Relaxed structures from a DFT study of an ordered monolayer of the phosphonic acid C4H11O3P (R-PO(OH)2 → RPO3H* + H*, R = butyl, H* on a surface anion) on bare anatase TiO2(101)

They can include metastable forms, forms that only their symmetry keeps from distorting, and reference structures, such as a clean host or a free molecule. Many lattices were held, and may come from another functional. Learned potentials proposed many of the starting structures, and made any amorphous part.

A slab (8 C, 22 H, 38 O, 2 P and 16 Ti atoms), relaxed in rev-vdW-DF2 with the first 12 atoms held:
86
Lattice="1.8875 5.1237 0 -7.5501 0 0 0 0 42" pbc="T T F"
O -3.777 1.525 1
O -0.002 1.525 1
O -5.664 3.627 1.66
O -1.889 3.627 1.66
Ti -3.776 3.12 1.878
Ti -0.001 3.12 1.878
Ti -3.777 0.345 2.408
Ti -0.002 0.345 2.408
O -3.777 5.083 2.402
O -0.002 5.083 2.402
O -3.776 2.171 3.378
O -0.001 2.171 3.378
O -5.663 5.034 4.48
O -1.89 5.034 4.481
Ti -3.776 1.646 5.326
Ti -0.004 1.657 5.321
O -5.665 2.07 5.396
O -1.89 2.069 5.396
O -3.778 3.566 5.989
O -0.003 3.566 5.978
Ti -5.663 3.932 6.067
Ti -1.891 3.935 6.081
O -3.777 0.63 6.89
O -0.007 0.633 6.888
O -5.68 3.554 8.043
O -1.884 3.55 8.042
Ti -3.781 0.222 8.834
Ti -0.01 0.244 8.809
O -5.67 0.636 8.921
O -1.892 0.622 8.943
O -3.783 2.108 9.528
O -0.006 2.107 9.561
Ti -5.665 2.485 9.647
Ti -1.9 2.49 9.672
O -5.632 4.316 10.411
O -1.92 4.316 10.422
O -5.645 2.137 11.618
O -1.935 2.122 11.595
Ti -5.674 4.039 12.32
Ti -1.871 3.956 12.389
O -0.008 4.372 12.417
O -3.77 4.383 12.513
O -0.001 0.737 13.039
O -3.782 0.69 13.237
Ti -5.663 1.123 13.209
Ti -1.899 1.15 13.258
O -1.852 2.885 13.947
O -5.666 2.935 13.956
H -5.209 3.157 14.847
O -1.705 0.383 15.103
H -1.852 3.737 15.209
O -5.893 0.66 15.257
H 0.411 1.56 16.029
O -2.037 4.322 16.038
O -4.385 3.403 16.137
P -3.542 4.69 16.248
P -1.596 0.879 16.537
O -0.341 1.852 16.634
H -3.428 2.325 16.572
O -2.8 1.68 17.098
H -0.328 3.966 17.508
H 1.42 4.133 17.476
C 0.488 4.67 17.719
C -5.47 0.202 17.937
H -4.692 0.979 18
H -6.437 0.7 18.097
H -2.39 3.719 18.792
H -4.127 3.455 18.894
C -3.347 4.233 18.989
C 0.447 5.12 19.186
H -2.373 0.559 19.373
H -0.615 0.698 19.406
H -0.322 3.242 19.921
H -6.112 3.347 19.939
C 0.519 3.926 20.143
C -3.35 4.781 20.417
H -4.401 0.371 20.537
H -6.16 0.242 20.587
H -2.333 3.065 21.305
H -4.107 2.984 21.392
C -3.244 3.667 21.46
C 0.479 4.344 21.612
H -0.443 4.902 21.842
H 1.332 4.996 21.863
H 0.518 3.471 22.283
H -3.213 4.067 22.485

A slab (8 C, 22 H, 54 O, 2 P and 24 Ti atoms), relaxed in rev-vdW-DF2 with the first 18 atoms held:
110
Lattice="-9.4376 5.1237 0 -1.8875 -5.1237 0 0 0 42" pbc="T T F"
O -1.889 -3.598 1
O -7.552 1.525 1
O -3.777 1.525 1
O -7.552 -1.496 1.66
O -3.777 -1.496 1.66
O -9.44 3.627 1.66
Ti -5.664 -2.004 1.878
Ti -1.889 -2.004 1.878
Ti -7.551 3.12 1.878
Ti -1.89 -4.779 2.408
O -9.439 -0.04 2.402
O -5.664 -0.04 2.402
O -1.889 -0.04 2.402
Ti -7.552 0.345 2.408
Ti -3.777 0.345 2.408
O -5.664 -2.953 3.378
O -1.889 -2.953 3.378
O -7.552 2.171 3.378
O -7.551 -0.091 4.489
O -3.779 -0.089 4.478
O -9.439 5.035 4.476
Ti -1.892 -3.47 5.313
Ti -7.548 1.635 5.33
Ti -3.784 1.657 5.318
O -3.779 -3.056 5.396
O -9.44 2.067 5.394
O -5.666 2.07 5.399
O -5.666 -1.56 5.988
O -1.891 -1.558 5.975
O -7.552 3.565 5.989
Ti -7.557 -1.192 6.101
Ti -3.779 -1.192 6.071
Ti -9.436 3.922 6.066
O -1.889 -4.49 6.882
O -7.55 0.631 6.9
O -3.791 0.636 6.883
O -3.772 -1.56 8.04
O -9.443 3.549 8.035
O -7.551 -1.574 8.063
Ti -1.896 -4.874 8.787
Ti -7.546 0.201 8.849
Ti -3.794 0.26 8.804
O -9.444 0.627 8.931
O -1.892 0.656 8.91
O -5.67 0.617 8.965
O -5.679 -3.002 9.538
O -7.549 2.108 9.532
O -1.886 -3.023 9.578
Ti -3.779 -2.631 9.649
Ti -9.428 2.471 9.65
Ti -5.678 2.489 9.735
O -3.762 -0.778 10.406
O -9.467 4.315 10.384
O -7.591 -0.812 10.451
O -3.85 -2.952 11.579
O -9.324 2.168 11.621
O -5.691 2.129 11.667
Ti -3.852 -1.064 12.306
Ti -9.464 4.046 12.265
Ti -7.554 -1.178 12.443
O -5.704 -0.693 12.432
O -1.908 -0.759 12.463
O -9.44 -0.737 12.513
O -1.897 -4.315 12.781
Ti -3.767 -4.013 13.157
O -3.771 0.699 13.185
Ti -9.443 1.107 13.22
O -7.587 0.717 13.316
Ti -5.685 1.168 13.407
O -3.866 -2.21 13.892
O -5.63 2.914 14.024
O -9.511 2.979 13.963
H -10.128 3.164 14.706
H -4.091 -1.924 14.859
O -10.059 0.639 15.094
O -1.347 0.587 15.054
O -5.559 0.416 15.196
H -7.21 -1.696 15.545
P -1.943 -4.216 15.831
O -1.912 -2.652 16.19
H -2.808 -2.205 16.329
O -4.336 -1.548 16.275
O -6.9 -1.342 16.448
P -5.512 -0.576 16.374
H -0.418 -1.054 17.071
H -3.627 1.439 17.309
C -0.101 -0.038 17.358
H -9.346 -0.608 17.61
H -6.134 1.19 17.82
H -9.124 1.792 17.813
C -5.416 0.356 17.906
H -0.932 0.393 17.946
C -10.133 -0.089 18.184
C -4.003 0.882 18.185
H -3.322 0.024 18.332
H -5.759 -0.299 18.725
C -9.604 1.27 18.66
H -4.004 -2.32 18.873
H -10.447 1.91 18.98
H -8.457 4.405 19.068
H -6.53 -2.478 19.243
C -3.967 1.788 19.417
H -7.811 0.406 19.549
C -4.445 -2.838 19.74
C -8.612 1.114 19.813
H -3.779 -3.678 20.003
H -8.138 2.072 20.081
H -4.38 1.244 20.287
H -4.444 -2.14 20.592
H -9.115 0.723 20.712

A slab (8 C, 22 H, 54 O, 2 P and 24 Ti atoms), relaxed in rev-vdW-DF2 with the first 18 atoms held:
110
Lattice="-5.6626 -5.1237 0 5.6626 -5.1237 0 0 0 42" pbc="T T F"
O -0.002 -8.722 1
O -1.889 -3.598 1
O 1.886 -3.598 1
O -1.889 -6.62 1.66
O 1.886 -6.62 1.66
O -0.002 -1.496 1.66
Ti -0.001 -7.128 1.878
Ti -1.889 -2.004 1.878
Ti 1.886 -2.004 1.878
Ti -0.002 -9.903 2.408
O -3.777 -5.164 2.402
O -0.002 -5.164 2.402
O 3.773 -5.164 2.402
Ti -1.89 -4.779 2.408
Ti 1.885 -4.779 2.408
O -0.001 -8.077 3.378
O -1.889 -2.953 3.378
O 1.886 -2.953 3.378
O -1.89 -5.212 4.481
O 1.883 -5.213 4.489
O -0.005 -0.086 4.476
Ti -0.003 -8.582 5.312
Ti -1.897 -3.475 5.324
Ti 1.888 -3.48 5.327
O -1.889 -8.176 5.395
O 1.882 -8.172 5.4
O -0.005 -3.053 5.394
O -3.778 -6.678 5.975
O -0.004 -6.68 5.989
O 3.768 -6.679 5.986
Ti -1.895 -6.313 6.083
Ti 1.885 -6.309 6.099
Ti -0.004 -1.199 6.056
O -0.001 -9.608 6.881
O -1.898 -4.489 6.888
O 1.89 -4.483 6.899
O -1.902 -6.691 8.048
O 0.001 -1.564 8.025
O 1.876 -6.68 8.065
Ti -0.002 -9.976 8.774
Ti -1.906 -4.889 8.827
Ti 1.893 -4.893 8.847
O -3.787 -4.484 8.948
O -0.004 -4.493 8.922
O 3.775 -4.472 8.932
O -1.898 -3.004 9.51
O -0.002 -8.13 9.568
O 1.878 -3.006 9.561
Ti -0.011 -2.653 9.617
Ti -1.894 -7.743 9.688
Ti 1.884 -7.744 9.716
O -1.875 -5.907 10.423
O -0.022 -0.81 10.374
O 1.906 -5.904 10.456
O -1.93 -8.078 11.617
O 1.943 -8.087 11.625
O -0.078 -2.989 11.599
Ti 0.003 -1.061 12.227
Ti -1.952 -6.26 12.377
Ti 1.95 -6.261 12.425
O -3.779 -5.821 12.405
O -0.019 -5.833 12.487
O 3.814 -5.958 12.589
O -0.019 -9.435 12.825
O 1.929 -4.423 13.185
Ti -0.059 -4.061 13.168
O -1.938 -4.376 13.25
Ti -3.845 -3.935 13.309
Ti 3.789 -3.941 13.304
O 0.353 -2.17 13.935
O -2.033 -7.311 13.97
O 1.822 -7.325 13.992
H 1.319 -2.108 14.129
O -4.399 -4.649 15.127
O -0.025 -4.467 15.132
O 4.353 -4.518 15.116
H -1.581 -6.788 15.304
H 1.592 -6.724 15.389
H -0.115 -1.884 15.491
P -0.044 -10.035 15.912
O -1.255 -6.434 16.228
O 1.324 -6.302 16.297
P -0.016 -5.477 16.267
O -0.148 -1.317 16.328
H -1.775 -3.403 17.16
H 0.41 -8.211 17.345
H 3.571 -3.438 17.423
C -0.034 -9.205 17.501
C -0.104 -4.623 17.837
H 0.702 -3.868 17.81
H -5.004 -4.653 18.145
C -1.47 -3.956 18.066
C 4.231 -3.972 18.127
H -2.232 -4.738 18.228
H 3.798 -4.977 18.268
H 2.472 -6.972 18.626
H 0.14 -5.335 18.644
H -0.704 -2.194 19.037
H -0.889 -7.379 19.32
C -1.442 -2.988 19.251
H 2.26 -2.364 19.306
C -1.407 -8.346 19.46
C 2.852 -7.487 19.524
H 2.114 -8.257 19.805
C 2.851 -2.973 20.01
H -0.806 -8.913 20.195
H 2.31 -3.922 20.165
H -1.081 -3.516 20.154
H 2.9 -6.755 20.346
H -2.783 -7.566 20.974

A slab (8 C, 22 H, 54 O, 2 P and 24 Ti atoms), relaxed in rev-vdW-DF2 with the first 18 atoms held:
110
Lattice="-5.6626 -5.1237 0 5.6626 -5.1237 0 0 0 42" pbc="T T F"
O -0.002 -8.722 1
O -1.889 -3.598 1
O 1.886 -3.598 1
O -1.889 -6.62 1.66
O 1.886 -6.62 1.66
O -0.002 -1.496 1.66
Ti -0.001 -7.128 1.878
Ti -1.889 -2.004 1.878
Ti 1.886 -2.004 1.878
Ti -0.002 -9.903 2.408
O -3.777 -5.164 2.402
O -0.002 -5.164 2.402
O 3.773 -5.164 2.402
Ti -1.89 -4.779 2.408
Ti 1.885 -4.779 2.408
O -0.001 -8.077 3.378
O -1.889 -2.953 3.378
O 1.886 -2.953 3.378
O -1.89 -5.207 4.473
O 1.886 -5.214 4.484
O -0.004 -0.089 4.483
Ti -0.002 -8.604 5.325
Ti 1.884 -3.48 5.329
Ti -1.892 -3.448 5.326
O -1.89 -8.176 5.395
O 1.883 -8.176 5.397
O -0.002 -3.053 5.399
O -3.776 -6.679 5.978
O -0.004 -6.677 5.98
O 3.771 -6.68 5.983
Ti -1.89 -6.303 6.033
Ti 1.877 -6.311 6.085
Ti 0.004 -1.192 6.086
O 0.004 -9.616 6.892
O -1.893 -4.485 6.885
O 1.88 -4.496 6.895
O -1.891 -6.682 8.015
O -0.009 -1.579 8.044
O 1.886 -6.706 8.056
Ti 0 -10.045 8.827
Ti -1.893 -4.851 8.815
Ti 1.879 -4.926 8.842
O -3.78 -4.505 8.947
O -0.003 -4.502 8.937
O 3.77 -4.505 8.921
O -0.008 -8.142 9.528
Ti -1.893 -7.752 9.544
O 1.887 -3.015 9.511
O -1.894 -3.025 9.568
Ti 1.865 -7.769 9.706
Ti 0.012 -2.652 9.701
O -1.874 -5.941 10.41
O 1.877 -5.948 10.442
O -0.007 -0.82 10.424
O -1.914 -8.134 11.528
O 1.838 -8.158 11.637
O 0.052 -3.029 11.609
Ti -1.881 -6.178 12.321
Ti 1.871 -6.333 12.418
O 3.772 -5.887 12.42
Ti 0.026 -1.185 12.377
O -3.774 -5.899 12.451
O 0.009 -5.899 12.489
Ti 3.769 -4.006 12.992
O -1.89 -4.429 13.124
O -0.033 -9.586 13.248
O 1.925 -4.462 13.256
Ti -3.796 -4.004 13.346
Ti 0.033 -3.983 13.342
O -1.859 -7.438 13.944
O -0.025 -2.23 13.943
O 1.908 -7.39 13.991
H -1.541 -7.11 14.856
O -3.764 -4.78 15.184
O -0.035 -4.581 15.172
H -0.104 -1.585 15.254
H 1.712 -6.758 15.396
O -0.119 -1 16.118
O -1.072 -6.583 16.309
O 1.494 -6.297 16.285
P 0.09 -5.58 16.337
P -4.457 -5.354 16.425
H -2.507 -6.386 16.823
H 0.09 -8.489 16.886
O -3.48 -6.335 17.169
H -1.43 -3.278 17.371
C 0.688 -9.165 17.521
H 1.588 -8.601 17.815
H 1.009 -3.943 17.756
C 0.171 -4.655 17.874
C -1.124 -3.914 18.223
H 4.668 -5.085 18.393
H -1.933 -4.647 18.39
C -0.147 -9.589 18.735
H 0.45 -5.365 18.673
H -1.226 -7.722 18.775
H 3.014 -6.853 19.031
H -0.174 -2.297 19.288
H -5.208 -5.095 19.417
C -0.688 -8.37 19.49
C -0.965 -3.045 19.471
H 0.16 -7.773 19.875
C -2.268 -2.349 19.862
H -3.047 -3.088 20.113
H 3.159 -4.169 20.262
H -0.612 -3.673 20.311
C -1.62 -8.75 20.638
H 3.529 -6.819 20.737
H -1.98 -7.858 21.175
H 4.549 -4.277 21.37

A slab (4 C, 11 H, 35 O, 1 P and 16 Ti atoms), relaxed in rev-vdW-DF2 with the first 12 atoms held:
67
Lattice="1.8875 5.1237 0 -7.5501 0 0 0 0 42" pbc="T T F"
O -3.777 1.525 1
O -0.002 1.525 1
O -5.664 3.627 1.66
O -1.889 3.627 1.66
Ti -3.776 3.12 1.878
Ti -0.001 3.12 1.878
Ti -3.777 0.345 2.408
Ti -0.002 0.345 2.408
O -3.777 5.083 2.402
O -0.002 5.083 2.402
O -3.776 2.171 3.378
O -0.001 2.171 3.378
O -5.661 5.035 4.477
O -1.891 5.032 4.481
Ti -3.775 1.646 5.332
Ti -0.006 1.656 5.313
O -5.666 2.072 5.39
O -1.89 2.064 5.4
O -3.776 3.562 5.992
O -0.004 3.568 5.972
Ti -5.664 3.923 6.068
Ti -1.89 3.939 6.077
O -3.789 0.625 6.89
O 0.004 0.637 6.883
O -5.689 3.549 8.03
O -1.866 3.552 8.053
Ti -0.019 0.251 8.787
Ti -3.772 0.219 8.851
O -5.672 0.62 8.939
O -1.891 0.642 8.923
O -3.779 2.123 9.486
O -0.007 2.091 9.605
Ti -5.658 2.469 9.645
Ti -1.896 2.506 9.677
O -5.702 4.312 10.377
O -1.878 4.32 10.442
O -2.037 2.126 11.619
O -5.526 2.172 11.605
Ti -5.699 4.082 12.257
Ti -1.913 3.927 12.452
O -0.031 4.34 12.48
O -3.776 4.411 12.465
O -0.017 0.821 12.784
Ti -5.677 1.118 13.185
Ti -1.929 1.127 13.248
O -3.792 0.664 13.347
O -5.667 2.991 13.93
O -1.88 2.858 13.988
H -6.234 3.217 14.702
O -1.272 0.413 15.079
O -6.242 0.682 15.056
H -0.92 2.872 15.251
P -0.02 0.97 15.787
O -0.204 2.553 15.914
H -3.708 3.757 16.111
H -4.416 1.447 16.737
H -2.698 1.67 17.075
H -6.032 3.429 17.117
C -3.863 3.512 17.174
C -3.703 2.004 17.367
C -7.409 0.374 17.474
C -5.242 3.993 17.637
H -3.077 4.054 17.734
H -6.602 0.98 17.925
H -0.797 0.653 17.982
H -3.869 1.709 18.419
H -5.359 3.755 18.711

A slab (4 C, 11 H, 35 O, 1 P and 16 Ti atoms), relaxed in rev-vdW-DF2 with the first 12 atoms held:
67
Lattice="1.8875 5.1237 0 -7.5501 0 0 0 0 42" pbc="T T F"
O -3.777 1.525 1
O -0.002 1.525 1
O -5.664 3.627 1.66
O -1.889 3.627 1.66
Ti -3.776 3.12 1.878
Ti -0.001 3.12 1.878
Ti -3.777 0.345 2.408
Ti -0.002 0.345 2.408
O -3.777 5.083 2.402
O -0.002 5.083 2.402
O -3.776 2.171 3.378
O -0.001 2.171 3.378
O -5.667 5.034 4.484
O -1.886 5.037 4.479
Ti -3.778 1.651 5.321
Ti -0.003 1.655 5.32
O -5.667 2.07 5.398
O -1.89 2.072 5.394
O -3.78 3.57 5.974
O -0.001 3.565 5.994
Ti -5.664 3.933 6.08
Ti -1.892 3.932 6.079
O -3.78 0.639 6.888
O -0.005 0.634 6.889
O -1.913 3.555 8.029
O -5.646 3.564 8.064
Ti -3.785 0.24 8.82
Ti -0.003 0.253 8.809
O -1.895 0.63 8.929
O -5.668 0.658 8.937
O -0.002 2.132 9.508
O -3.786 2.101 9.602
Ti -5.67 2.499 9.69
Ti -1.895 2.49 9.66
O -1.918 4.311 10.387
O -5.643 4.355 10.438
O -1.795 2.147 11.587
O -5.774 2.187 11.659
Ti -1.85 4.001 12.333
Ti -5.707 4.054 12.338
O 0.004 4.43 12.431
O -3.785 4.394 12.483
O -3.772 0.82 12.836
Ti -5.613 1.067 13.231
O -0.014 0.664 13.346
Ti -1.896 1.222 13.274
O -1.832 2.967 13.917
O -5.718 2.916 13.988
H -5.591 3.217 14.906
O -5.096 0.515 15.089
O -2.499 0.667 15.123
H -1.766 3.344 15.483
P -3.785 0.298 15.885
H -4.209 3.128 16.35
O -1.806 3.905 16.339
H -5.719 2.324 16.877
H -6.984 0.175 17.24
C -4.684 2.569 17.178
C -3.911 1.262 17.405
H -2.885 1.467 17.756
H 0.984 4.524 17.865
C -5.517 4.762 18.108
H -4.412 0.637 18.164
C -4.724 3.486 18.4
H -3.689 3.733 18.697
H -7.404 0.326 18.968
H -5.174 2.946 19.253

A slab (4 C, 11 H, 35 O, 1 P and 16 Ti atoms), relaxed in rev-vdW-DF2 with the first 12 atoms held:
67
Lattice="1.8875 5.1237 0 -7.5501 0 0 0 0 42" pbc="T T F"
O -3.777 1.525 1
O -0.002 1.525 1
O -5.664 3.627 1.66
O -1.889 3.627 1.66
Ti -3.776 3.12 1.878
Ti -0.001 3.12 1.878
Ti -3.777 0.345 2.408
Ti -0.002 0.345 2.408
O -3.777 5.083 2.402
O -0.002 5.083 2.402
O -3.776 2.171 3.378
O -0.001 2.171 3.378
O -5.662 5.037 4.479
O -1.892 5.033 4.483
Ti -3.775 1.649 5.334
Ti -0.007 1.659 5.313
O -5.666 2.075 5.391
O -1.891 2.068 5.401
O -3.776 3.564 5.995
O -0.005 3.571 5.972
Ti -5.665 3.927 6.07
Ti -1.891 3.944 6.078
O -3.789 0.629 6.891
O 0.001 0.64 6.885
O -5.692 3.554 8.034
O -1.867 3.557 8.058
Ti -0.022 0.257 8.788
Ti -3.773 0.224 8.857
O -5.674 0.627 8.938
O -1.893 0.647 8.929
O -3.78 2.128 9.489
O -0.01 2.096 9.611
Ti -5.659 2.473 9.647
Ti -1.897 2.516 9.681
O -5.696 4.317 10.379
O -1.886 4.328 10.446
O -2.041 2.136 11.625
O -5.527 2.174 11.609
Ti -5.703 4.083 12.256
Ti -1.912 3.931 12.467
O -0.034 4.35 12.469
O -3.779 4.408 12.481
O -0.019 0.824 12.783
Ti -5.681 1.119 13.19
Ti -1.928 1.134 13.245
O -3.794 0.672 13.351
O -5.693 2.992 13.932
O -1.858 2.858 14
H -6.256 3.226 14.702
O -1.284 0.393 15.07
O -6.249 0.681 15.059
H -0.922 2.842 15.341
P -0.032 0.926 15.796
O -0.231 2.499 16.01
H -4.663 3.602 16.302
H -3.078 1.836 17.137
C -4.979 3.846 17.331
C -7.373 0.183 17.414
H -5.813 3.167 17.57
H -6.634 0.823 17.929
H -0.772 0.271 17.964
H -2.956 4.233 17.967
C -3.337 2.112 18.174
C -3.791 3.568 18.254
H -4.133 1.427 18.51
H -2.453 1.933 18.806
H -4.058 3.826 19.296
